Relaxed structures: amorphous Si69La25Zn6 oxide

A learned potential made each cell by melting and quenching, and DFT then relaxed it at 0 K.

A cell of the glass, with its volume free (La8O62Si24Zn2), relaxed in r2SCAN+rVV10:
96
Lattice="11.0082 0 0 0 11.0082 0 0 0 11.0082" pbc="T T T"
O 2.491 2.583 0.14
O 5.105 5.427 0.112
O 0.838 8.703 0.203
O 5.086 9.432 0.168
La 7.702 9.425 0.359
Zn 7.078 2.505 0.514
Si 9.622 4.158 0.547
O 3.381 7.399 0.556
O 10.127 10.693 0.795
La 3.928 0.727 0.939
O 10.032 5.707 0.935
O 6.928 0.651 0.988
O 10.713 3.096 1.231
O 5.283 3.033 1.282
O 8.218 3.842 1.294
Si 4.296 8.545 1.274
Si 10.995 9.471 1.374
Si 4.965 4.564 1.532
O 7.801 6.976 1.667
O 9.941 8.287 1.845
O 3.493 5.015 2
Si 9.406 6.766 1.971
O 5.401 7.778 2.247
O 3.554 9.586 2.23
Si 6.736 0.471 2.598
O 6.039 5.215 2.62
O 0.902 9.946 2.622
Si 6.545 6.776 2.705
O 1.122 1.576 2.771
Si 0.235 2.97 2.796
O 1.154 4.283 2.939
O 5.185 0.697 2.962
O 7.19 9.953 3.012
Si 2.616 4.754 3.333
O 7.756 1.42 3.405
O 9.516 6.227 3.499
Si 0.977 0.192 3.661
O 10.027 3.028 3.792
La 7.916 3.62 3.893
O 3.403 3.536 4.062
O 7.151 6.954 4.195
O 2.541 6.029 4.315
La 4.714 9.822 4.401
O 2.343 0.086 4.607
O 10.714 0.213 4.596
Si 8.612 6.563 4.847
La 8.616 10.691 4.905
O 4.478 7.696 5.004
O 5.505 2.82 5.314
Si 4.093 3.62 5.519
Si 3.562 6.526 5.513
O 6.388 0.181 5.618
O 9.17 7.925 5.559
O 8.574 5.227 5.705
O 4.389 5.164 5.93
O 7.901 2.262 6.127
Si 6.378 1.693 6.16
Si 2.304 10.809 6.257
O 1.419 9.449 6.362
O 3.044 3.005 6.567
O 0.256 3.362 6.733
O 3.796 10.408 6.686
O 2.65 7.043 6.771
O 1.567 0.991 7.067
Si 9.692 8.19 7.1
O 9.51 9.835 7.141
Si 1.583 2.631 7.186
O 0.14 7.542 7.328
Si 1.626 8.148 7.295
O 6.456 8.093 7.425
O 5.662 1.727 7.583
La 9.171 3.662 7.675
O 8.885 7.449 8.239
O 7.235 5.554 8.388
O 9.804 1.305 8.47
Si 7.28 7.191 8.49
Si 9.522 10.73 8.564
La 4.964 9.211 8.67
O 1.724 2.971 8.807
O 2.093 8.678 8.797
Si 5.434 2.076 9.116
O 4.373 6.948 9.118
O 4.332 3.339 9.249
O 10.925 10.133 9.209
O 8.198 10.368 9.367
Zn 6.012 4.766 9.501
O 6.773 2.872 9.635
O 4.938 0.765 9.846
Si 2.818 3.529 9.898
Si 1.277 9.571 9.912
O 9.774 3.753 10.016
O 6.934 7.797 9.951
O 2.681 5.129 10.173
Si 3.793 6.309 10.432
O 2.073 10.866 10.43
La 0.279 1.539 10.451

A cell of the glass, with its volume free (La8O64Si25Zn2), relaxed in r2SCAN+rVV10:
99
Lattice="11.1695 0 0 0 11.1695 0 0 0 11.1695" pbc="T T T"
O 10.237 6.359 0.364
O 4.931 0.541 0.471
O 10.009 9.113 0.529
Si 3.651 1.542 0.712
O 7.377 6.262 0.821
O 10.583 1.123 1.016
O 10.635 3.896 1.126
O 4.416 2.84 1.339
Si 5.033 4.296 1.268
O 5.219 8.802 1.533
O 3.92 5.422 1.61
O 8.405 2.535 1.732
Si 10.004 2.482 1.72
O 2.759 0.881 1.869
O 1.465 6.087 2.231
O 6.221 4.475 2.375
Si 7.165 5.823 2.4
La 9.693 10.139 2.535
O 7.627 9.313 2.639
Si 2.85 5.576 2.808
Si 6.217 8.607 2.822
Zn 7.279 1.62 2.866
O 8.549 5.593 3.126
O 6.324 7.022 3.129
O 10.678 2.665 3.244
La 10.725 5.702 3.279
O 0.861 10.445 3.508
O 2.62 4.122 3.57
O 10.842 8.094 3.663
La 3.1 0.051 3.834
O 5.937 0.772 3.819
O 8.917 0.812 3.865
O 3.445 6.599 3.95
O 5.427 9.379 4.056
Si 0.642 9.127 4.412
Si 9.865 1.954 4.47
O 2.177 8.737 4.876
Si 6.024 10.708 4.858
O 8.968 3.162 5.091
Si 2.73 3.5 5.067
O 2.863 1.892 5.209
Si 2.77 7.24 5.272
O 10.9 1.264 5.522
O 1.347 6.418 5.52
O 7.47 10.323 5.563
O 10.95 9.658 5.716
O 1.282 3.839 5.843
O 3.909 4.142 5.943
O 10.271 5.33 5.963
O 4.896 10.894 6.024
Si 9.023 4.234 6.296
Si 0.691 5.226 6.408
Si 10.948 11.111 6.438
O 3.713 7.308 6.542
O 7.734 5.116 6.571
Si 7.946 10.872 7.022
O 7.372 1.213 7.14
La 5.303 5.397 7.292
O 6.233 7.538 7.296
O 9.572 11.045 7.309
O 1.094 0.011 7.36
O 9.638 3.385 7.528
La 4.832 9.219 7.688
La 3.603 2.051 7.769
La 8.337 7.271 7.764
O 5.735 3.105 7.931
O 0.837 5.46 7.982
O 7.551 9.858 8.19
Si 6.777 2.013 8.431
O 2.074 8.868 8.54
O 3.024 4.079 8.631
O 3.304 11.065 8.585
Si 1.806 10.499 8.69
Si 9.534 3.013 9.095
Si 1.972 5.141 9.143
O 5.859 0.929 9.244
O 7.239 5.863 9.25
O 8.019 2.448 9.361
O 2.804 6.523 9.396
O 9.749 8.112 9.406
O 10.564 1.875 9.535
O 9.707 4.417 9.884
Si 2.244 7.953 9.897
O 0.832 10.74 9.936
La 9.477 10.774 9.963
O 5.568 9.682 10.183
O 1.084 4.805 10.46
O 5.417 7.173 10.521
Si 6.056 0.034 10.617
O 2.737 1.871 10.586
Si 6.506 5.954 10.654
O 0.892 7.815 10.684
Si 10.461 7.837 10.828
Zn 0.906 1.354 10.861
O 3.318 8.652 10.873
O 5.627 4.604 10.951
Si 10.738 4.89 11.024
O 7.561 0.001 11.132
Si 4.901 8.548 11.161

A cell of the glass, with its volume free (La10O67Si25Zn2), relaxed in r2SCAN+rVV10:
104
Lattice="11.3477 0 0 0 11.3477 0 0 0 11.3477" pbc="T T T"
O 9.088 7.194 0.003
O 1.532 0.711 0.05
O 11.088 9.41 0.093
Si 0.027 1.225 0.186
Si 9.141 5.567 0.206
O 1.309 7.326 0.185
O 6.605 8.478 0.321
O 5.19 4.813 0.437
La 3.312 10.871 0.879
O 8.802 10.303 1.043
Si 0.593 8.434 1.055
O 5.745 0.303 1.235
La 8.03 1.387 1.237
Si 3.766 4.497 1.199
Si 6.656 4.738 1.16
O 10.705 1.286 1.654
O 9.521 5.209 1.725
O 3.837 2.968 1.758
O 6.971 3.331 1.853
O 1.578 9.352 2.003
O 10.854 7.787 2.116
O 6.815 5.988 2.227
La 7.799 8.371 2.154
O 3.66 5.494 2.453
O 2.575 0.948 2.724
Si 5.795 0.107 2.819
O 4.97 10.034 3.011
Si 3.661 2.082 3.086
Si 9.556 5.108 3.313
O 7.333 11.333 3.31
La 0.48 0.212 3.545
O 5.041 1.341 3.549
O 10.863 4.175 3.71
Si 10.872 7.614 3.731
Zn 2.191 8.418 3.7
O 9.584 6.622 3.936
La 5.156 5.851 4.052
O 3.944 7.851 4.145
O 6.458 8.168 4.133
O 10.411 9.105 4.243
O 8.56 4.224 4.288
Si 5.088 8.988 4.281
O 3.269 3.006 4.384
O 0.884 7.121 4.406
O 2.325 10.206 4.494
O 9.669 1.778 4.742
Si 9.918 3.377 4.844
Zn 8.104 0.657 4.944
O 1.072 1.775 5.092
Si 2.54 2.192 5.621
O 4.793 9.96 5.583
Si 3.266 10.61 5.724
Si 10.205 9.683 5.789
O 8.665 10.174 5.825
O 3.434 0.863 5.922
O 11.172 10.939 5.904
O 6.657 1.105 6.108
O 3.827 5.426 6.091
O 10.555 3.778 6.262
La 1.342 5.191 6.546
O 10.66 8.503 6.819
O 2.255 3.077 6.929
O 5.008 3.231 6.951
La 10.991 1.572 7.144
O 2.596 10.005 7.056
O 6.422 8.225 7.215
Si 6.01 2.005 7.261
Si 4.565 4.772 7.378
La 7.107 10.334 7.508
O 5.931 5.626 7.737
O 8.846 0.696 8.026
O 1.388 7.072 7.978
O 5.267 0.732 8.113
O 7.13 2.687 8.199
Si 0.205 8.158 8.159
Si 6.391 7.075 8.305
O 1.461 0.776 8.413
Si 1.965 10.6 8.422
O 3.558 4.793 8.648
O 0.622 4.108 8.736
O 0.804 9.529 8.817
Si 8.321 1.899 8.99
O 9.599 2.947 9.009
O 7.871 7.066 9.014
O 10.471 7.468 9.144
O 3.267 10.528 9.408
Si 4.652 0.083 9.479
O 5.321 7.516 9.504
La 2.538 2.778 9.681
Si 10.789 3.758 9.75
Si 9.054 7.798 9.814
O 5.7 10.19 9.829
O 8.933 9.436 9.87
La 2.876 6.675 10.141
O 7.757 1.456 10.399
O 4.229 1.248 10.467
O 10.248 5.026 10.549
O 10.298 0.35 10.615
Si 5.42 8.725 10.656
O 0.117 2.711 10.811
Si 9.746 10.236 11.097
O 7.703 4.943 11.243
O 2.689 4.58 11.334
O 3.949 8.691 11.297
